Relaxed structures: I41/a BaWO4(001) on P-4m2 InGaAs2(001) [zincblende (100)]

1 cell of BaWO4(001) on 2 of InGaAs2(001), with [010] along [110]; the film is strained by +4.1% and +4.1% in the plane and −5.0% along its normal. The learned potential PET-MAD placed the film on the substrate, for up to three pairs of terminations. DFT then relaxed up to 6 Å on each side of the interface, with the rest of the substrate held and the rest of the film rigid, and the same atoms of each slab alone.

The strained slab of I41/a BaWO4(001) alone (6 Ba, 24 O and 6 W atoms), relaxed in r2SCAN+rVV10:
36
Lattice="4.1287 4.1287 0 -4.1287 4.1287 0 0 0 30.24" pbc="T T F"
O -2.677 3.869 6.734
O 2.719 4.355 6.735
W -4.108 4.11 7.737
Ba 0.022 4.11 7.659
O 0.332 1.517 8.659
O -0.289 6.7 8.654
O -1.693 3.503 9.662
O 1.739 4.714 9.664
W -2.041 2.045 10.645
Ba -2.041 6.175 10.648
O -0.584 1.712 11.633
O 0.63 6.508 11.631
O 1.48 3.774 12.643
O -1.434 4.445 12.641
Ba -4.105 4.109 13.628
W 0.021 4.107 13.63
O -0.312 2.647 14.615
O 0.354 5.565 14.617
O 2.422 3.502 15.621
O -2.373 4.711 15.624
Ba -2.043 2.044 16.611
W -2.041 6.172 16.609
O 0.63 2.38 17.596
O -0.584 5.841 17.599
O -2.649 3.774 18.608
O 2.694 4.445 18.606
Ba 0.024 4.109 19.601
W 0.021 8.235 19.592
O 0.373 1.437 20.569
O -0.333 6.773 20.566
O -1.734 3.581 21.602
O 1.773 4.629 21.61
W 2.082 6.172 22.518
Ba -2.046 6.173 22.585
O -0.605 1.808 23.511
O 0.636 6.417 23.504

The interface (16 As, 6 Ba, 8 Ga, 8 In, 24 O and 6 W atoms), relaxed in r2SCAN+rVV10:
68
Lattice="4.1287 4.1287 0 -4.1287 4.1287 0 0 0 53.76" pbc="T T F"
In 0 0.005 6.876
As 0.001 2.473 7.125
As 0.002 5.793 7.127
Ga -2.065 2.064 8.576
Ga 2.063 2.063 8.577
As -2.076 4.127 9.974
As 2.077 4.128 9.973
In 0 0 11.571
In 0 4.129 11.571
As 0 2.064 13.173
As 0 6.193 13.173
Ga -2.064 2.064 14.535
Ga 2.064 2.064 14.535
As -2.064 4.129 15.898
As 2.064 4.129 15.898
In 0 0 17.5
In 0 4.129 17.5
As 0 2.064 19.102
As 0 6.193 19.102
Ga -2.064 2.064 20.465
Ga 2.064 2.064 20.465
As -2.064 4.129 21.827
As 2.064 4.129 21.827
In 0 0 23.429
In 0 4.129 23.429
As 0.026 2.083 25.024
As -0.03 6.173 25.024
Ga 2.062 6.191 26.345
Ga 2.063 2.062 26.465
As -2.455 4.037 27.832
As 2.45 4.216 27.832
In -0.002 4.125 28.361
O 0.576 2.459 29.985
O -0.582 5.79 29.986
Ba 2.061 6.187 30.824
W -2.068 6.186 30.911
O 2.444 3.509 31.879
O -2.454 4.732 31.875
O -0.368 2.68 32.898
O 0.362 5.56 32.897
W -0.003 4.12 33.893
Ba -0.004 8.249 33.899
O 1.454 3.787 34.88
O -1.461 4.454 34.878
O -0.612 1.72 35.89
O 0.603 6.52 35.887
Ba -2.067 6.184 36.874
W 2.059 6.181 36.876
O -1.737 3.511 37.864
O 1.725 4.721 37.862
O 0.33 1.448 38.868
O -0.336 6.786 38.87
Ba -0.005 4.118 39.857
W -0.004 8.247 39.855
O -2.675 3.787 40.845
O 2.667 4.454 40.843
O 0.603 2.391 41.852
O -0.612 5.849 41.855
W -2.07 6.181 42.838
Ba 2.061 6.184 42.848
O 2.41 3.511 43.816
O -2.424 4.719 43.813
O 0.304 5.656 44.849
O -0.318 2.575 44.856
W -0.01 4.118 45.764
Ba -0.008 8.247 45.831
O 1.432 3.883 46.758
O -1.455 4.362 46.751
